Relaxed point defects in GeSiO4 (P3121)

Each is one defect in a periodic cell, named by the atoms that it adds and removes. Nearby atoms may have rearranged, and its site needn't be the most stable one. Unless it was free, the lattice is the bulk crystal's, which may come from another functional.

One interstitial Ag atom (AgGe12O48Si12, charge +1), relaxed in r2SCAN:
73
Lattice="9.9033 0 0 4.9517 8.5765 0 0 0 11.058" pbc="T T T"
Ge 6.238 2.3 0.008
O 2.997 2.646 0.607
O 7.839 2.651 0.608
O 5.388 6.472 0.641
O 10.354 6.909 0.595
Ag 0.978 0.015 0.916
O 5.293 1.656 1.344
O 10.264 2.099 1.291
O 7.843 5.898 1.299
O 12.693 5.935 1.33
Si 8.716 2.119 1.849
Si 11.194 6.28 1.842
Si 3.785 1.947 1.856
Si 6.347 5.993 1.897
O 3.101 0.524 2.285
O 8.306 0.61 2.306
O 10.594 4.872 2.356
O 5.848 4.578 2.458
O 8.608 3.069 3.146
O 6.257 7.14 3.071
O 11.198 7.348 3.059
O 3.712 2.914 3.152
Ge 7.292 0.041 3.644
Ge 9.677 4.318 3.741
Ge 7.191 8.501 3.719
Ge 4.742 4.182 3.774
O 6.291 1.339 4.249
O 3.793 5.576 4.232
O 1.185 1.208 4.27
O 8.687 5.614 4.357
O 10.725 3.718 5.008
O 8.241 8.086 5.044
O 13.239 8.056 4.972
O 5.69 3.712 5.166
Si 1.36 2.271 5.502
Si 3.888 6.619 5.478
Si 6.355 2.287 5.567
Si 8.816 6.663 5.588
O 2.915 2.439 5.937
O 5.417 6.838 5.977
O 10.353 6.924 6.023
O 7.875 2.541 6.065
O 12.945 6.03 6.734
O 5.515 1.61 6.785
O 10.462 1.719 6.804
O 7.97 6.109 6.855
Ge 3.869 1.888 7.302
Ge 11.325 6.276 7.334
Ge 8.838 1.953 7.409
Ge 6.314 6.295 7.389
O 10.604 4.761 7.833
O 3.247 0.405 7.992
O 8.236 0.431 8.018
O 5.728 4.761 7.985
O 3.801 3.048 8.614
O 8.803 3.094 8.748
O 6.179 7.468 8.705
O 11.317 7.313 8.75
Si 9.697 4.39 9.119
Si 2.233 0.065 9.196
Si 4.733 4.251 9.156
Si 12.247 8.541 9.254
O 3.704 5.415 9.637
O 8.722 5.589 9.611
O 1.345 1.352 9.704
O 6.306 1.144 9.754
O 10.704 4.1 10.378
O 5.601 3.801 10.451
O 8 8.137 10.531
O 13.206 8.07 10.501
Ge 11.302 2.595 10.976
Ge 3.743 6.456 11.031
Ge 8.751 6.617 11.029

One interstitial Ag atom (AgGe12O48Si12, charge +3), loosely relaxed in r2SCAN:
73
Lattice="9.9033 0 0 4.9517 8.5765 0 0 0 11.058" pbc="T T T"
Ge 13.712 6.661 0.002
O 7.85 2.292 0.576
O 3.014 2.547 0.578
O 10.455 6.917 0.565
O 5.392 7.06 0.651
Ag 7.779 4.28 0.898
O 5.316 1.53 1.331
O 10.336 1.689 1.339
O 12.783 6.026 1.349
O 7.774 6.242 1.314
Si 3.813 1.923 1.849
Si 11.267 6.28 1.844
Si 8.844 1.812 1.88
Si 6.188 6.479 1.912
O 5.793 4.936 2.289
O 10.604 4.864 2.29
O 3.166 0.53 2.357
O 8.317 0.465 2.526
O 8.593 3.18 2.802
O 3.839 2.997 3.055
O 11.126 7.305 3.085
O 6.163 7.376 3.221
Ge 4.792 4.321 3.662
Ge 9.655 4.38 3.686
Ge 2.243 0.102 3.789
Ge 12.125 8.541 3.797
O 6.224 1.356 4.24
O 3.77 5.625 4.204
O 8.59 5.653 4.216
O 1.228 1.422 4.298
O 5.822 3.834 4.985
O 10.557 3.816 5.058
O 8.206 8.118 5.093
O 13.065 7.989 5.156
Si 6.316 2.375 5.51
Si 8.744 6.646 5.517
Si 11.208 2.414 5.585
Si 3.795 6.548 5.553
O 10.303 6.785 5.949
O 7.847 2.549 6.011
O 2.832 2.705 6.05
O 5.303 6.79 6.082
O 5.43 1.793 6.734
O 12.834 5.817 6.727
O 10.401 1.784 6.839
O 7.943 6.033 6.787
Ge 3.814 2.027 7.345
Ge 11.21 6.129 7.296
Ge 8.747 1.928 7.386
Ge 6.312 6.209 7.387
O 8.147 0.365 7.902
O 3.137 0.495 7.857
O 5.801 4.666 8.033
O 10.448 4.704 7.971
O 11.227 7.208 8.682
O 6.301 7.332 8.745
O 3.852 3.05 8.785
O 8.65 2.994 8.801
Si 2.236 0.047 9.12
Si 12.148 8.462 9.111
Si 9.625 4.201 9.252
Si 4.829 4.254 9.256
O 6.138 1.058 9.543
O 1.269 1.207 9.694
O 3.931 5.483 9.782
O 8.601 5.332 9.986
O 8.244 8.273 10.345
O 13.021 8.145 10.447
O 5.783 3.711 10.519
O 10.58 3.817 10.51
Ge 6.138 2.035 10.954
Ge 1.393 2.31 11.044
Ge 8.865 6.809 10.978

One interstitial Ag atom (AgGe12O48Si12, charge -1), loosely relaxed in r2SCAN:
73
Lattice="9.9033 0 0 4.9517 8.5765 0 0 0 11.058" pbc="T T T"
Ge 1.454 2.351 0.012
Ge 8.834 6.639 0.012
Ge 6.408 2.581 0.077
O 8.162 2.527 0.434
O 5.543 6.471 0.503
O 3.078 2.583 0.583
O 10.485 6.832 0.554
O 5.41 1.582 1.182
O 10.411 1.801 1.399
O 6.212 3.912 1.372
O 7.924 6.019 1.382
O 12.872 6.185 1.424
Si 6.399 5.47 1.513
Si 3.987 2.006 1.834
Si 8.87 2.123 1.809
Si 11.309 6.332 1.857
O 8.199 0.715 2.368
O 10.803 4.903 2.415
O 3.45 0.665 2.503
Ag 5.033 7.891 2.625
O 3.944 3.227 2.929
O 8.744 3.172 3.042
O 5.821 5.684 3.036
O 11.131 7.411 3.054
Ge 2.136 0.096 3.612
Ge 7.107 0.174 3.654
Ge 9.737 4.443 3.74
Ge 4.775 4.478 3.785
O 6.133 1.482 4.231
O 1.462 1.709 4.178
O 8.735 5.777 4.251
O 3.547 5.578 4.429
O 13.059 8.165 4.977
O 5.717 3.868 5.135
O 8.106 8.21 5.087
O 10.609 3.967 5.189
Si 11.29 2.52 5.535
Si 8.696 6.788 5.531
Si 6.269 2.414 5.562
Si 13.609 6.744 5.552
O 7.81 2.564 6.029
O 5.256 7.021 5.953
O 2.883 2.755 6.125
O 10.198 7.014 6.129
O 10.429 1.766 6.708
O 7.819 6.056 6.709
O 5.439 1.725 6.774
O 12.813 6.268 6.868
Ge 8.815 1.974 7.35
Ge 6.189 6.33 7.276
Ge 3.798 1.918 7.357
Ge 11.177 6.409 7.451
O 5.348 4.863 7.708
O 3.168 0.391 7.934
O 8.208 0.461 7.973
O 10.675 4.831 8.002
O 3.766 2.981 8.744
O 8.818 3.118 8.672
O 6.221 7.355 8.714
O 11.199 7.496 8.825
Si 4.712 4.249 9.069
Si 9.75 4.31 9.228
Si 7.201 8.554 9.211
Si 7.297 0.087 9.286
O 1.326 1.203 9.738
O 8.771 5.496 9.74
O 6.45 1.311 9.824
O 3.669 5.305 9.755
O 5.961 3.86 9.973
O 13.289 8.08 10.418
O 10.71 3.861 10.46
O 8.143 8.12 10.46
Ge 3.872 6.508 10.993

One interstitial Ag atom (AgGe12O48Si12, atomic moments summing to 0.8 μB), relaxed in r2SCAN:
73
Lattice="9.9033 0 0 4.9517 8.5765 0 0 0 11.058" pbc="T T T"
Ge 6.331 2.308 0.042
Ag 0.491 0.149 0.45
O 7.949 2.585 0.644
O 3.019 2.672 0.596
O 5.312 6.524 0.628
O 10.351 6.902 0.593
O 7.796 5.969 1.262
O 5.35 1.717 1.367
O 12.641 5.868 1.366
O 10.357 2.307 1.706
Si 3.809 1.983 1.824
Si 6.309 6.095 1.867
Si 11.145 6.272 1.865
Si 8.771 2.155 1.98
O 3.19 0.536 2.259
O 8.349 0.617 2.376
O 5.823 4.678 2.448
O 10.487 4.926 2.418
O 6.214 7.256 3.005
O 11.193 7.37 3.053
O 3.744 2.925 3.153
O 8.429 3.118 3.247
Ge 7.213 8.563 3.643
Ge 7.288 0.046 3.662
Ge 4.746 4.217 3.761
Ge 9.599 4.307 3.784
O 6.289 1.359 4.229
O 1.222 1.237 4.278
O 3.761 5.579 4.25
O 8.625 5.625 4.378
O 10.686 3.723 5.033
O 13.177 8.046 5.028
O 8.237 8.106 4.996
O 5.712 3.742 5.145
Si 1.357 2.281 5.515
Si 6.375 2.313 5.537
Si 3.846 6.608 5.508
Si 8.784 6.694 5.581
O 2.898 2.489 5.992
O 5.378 6.824 5.989
O 10.33 6.886 6.027
O 7.886 2.543 6.067
O 5.546 1.607 6.735
O 10.43 1.668 6.766
O 12.906 6.006 6.759
O 7.953 6.136 6.854
Ge 3.903 1.841 7.281
Ge 8.833 1.928 7.417
Ge 11.275 6.226 7.353
Ge 6.304 6.317 7.392
O 3.385 0.27 7.853
O 10.624 4.703 7.905
O 8.23 0.4 8.031
O 5.748 4.778 7.994
O 3.969 2.943 8.632
O 11.268 7.304 8.742
O 6.209 7.516 8.679
O 8.787 3.051 8.761
Si 2.342 0.094 9.093
Si 4.804 4.196 9.172
Si 9.734 4.295 9.209
Si 12.221 8.509 9.25
O 1.665 1.532 9.373
O 3.703 5.305 9.643
O 8.753 5.524 9.642
O 6.343 1.138 9.79
O 8.082 8.154 10.436
O 5.724 3.817 10.456
O 10.683 3.938 10.465
O 13.149 7.954 10.489
Ge 3.669 6.33 11.039
Ge 8.751 6.632 10.997
Ge 1.362 2.359 11.051

One interstitial Ag atom (AgGe12O48Si12, charge +2, atomic moments summing to 0.9 μB), relaxed in r2SCAN:
73
Lattice="9.9033 0 0 4.9517 8.5765 0 0 0 11.058" pbc="T T T"
Ge 13.69 6.622 0.002
O 7.857 2.237 0.578
O 2.976 2.577 0.58
O 10.45 6.936 0.576
O 5.388 6.993 0.615
Ag 7.852 4.286 0.912
O 5.294 1.583 1.338
O 10.328 1.65 1.327
O 7.79 6.321 1.332
O 12.76 5.997 1.355
Si 3.79 1.96 1.847
Si 11.243 6.266 1.846
Si 8.83 1.768 1.875
Si 6.205 6.475 1.894
O 5.82 4.943 2.316
O 10.556 4.853 2.272
O 3.158 0.567 2.365
O 8.316 0.4 2.499
O 8.623 3.079 2.871
O 3.809 3.04 3.047
O 11.127 7.265 3.112
O 6.114 7.411 3.179
Ge 4.797 4.339 3.66
Ge 9.649 4.319 3.686
Ge 2.229 0.091 3.775
Ge 12.138 8.516 3.787
O 6.239 1.336 4.228
O 3.774 5.631 4.228
O 8.582 5.591 4.23
O 1.214 1.392 4.331
O 5.805 3.809 4.986
O 10.607 3.821 5.049
O 8.206 8.071 5.054
O 13.07 7.995 5.167
Si 6.323 2.356 5.496
Si 8.745 6.609 5.507
Si 11.226 2.413 5.592
Si 3.813 6.56 5.567
O 10.303 6.759 5.941
O 7.855 2.547 5.997
O 2.858 2.68 6.033
O 5.328 6.809 6.081
O 5.451 1.765 6.727
O 12.865 5.848 6.761
O 7.946 6.02 6.792
O 10.407 1.825 6.86
Ge 3.833 2.005 7.333
Ge 11.228 6.141 7.295
Ge 8.747 1.967 7.394
Ge 6.318 6.22 7.399
O 3.133 0.481 7.834
O 8.16 0.409 7.935
O 5.768 4.683 8.025
O 10.504 4.703 7.987
O 11.22 7.246 8.658
O 3.856 3.026 8.768
O 8.622 3.069 8.776
O 6.315 7.338 8.759
Si 2.247 0.065 9.118
Si 12.148 8.478 9.126
Si 9.616 4.259 9.249
Si 4.814 4.238 9.254
O 6.136 1.058 9.58
O 1.273 1.238 9.661
O 3.877 5.445 9.776
O 8.633 5.427 9.932
O 13.027 8.114 10.445
O 8.243 8.325 10.354
O 5.779 3.72 10.504
O 10.523 3.82 10.53
Ge 6.161 2.064 10.975
Ge 1.359 2.312 11.038
Ge 8.849 6.853 10.994
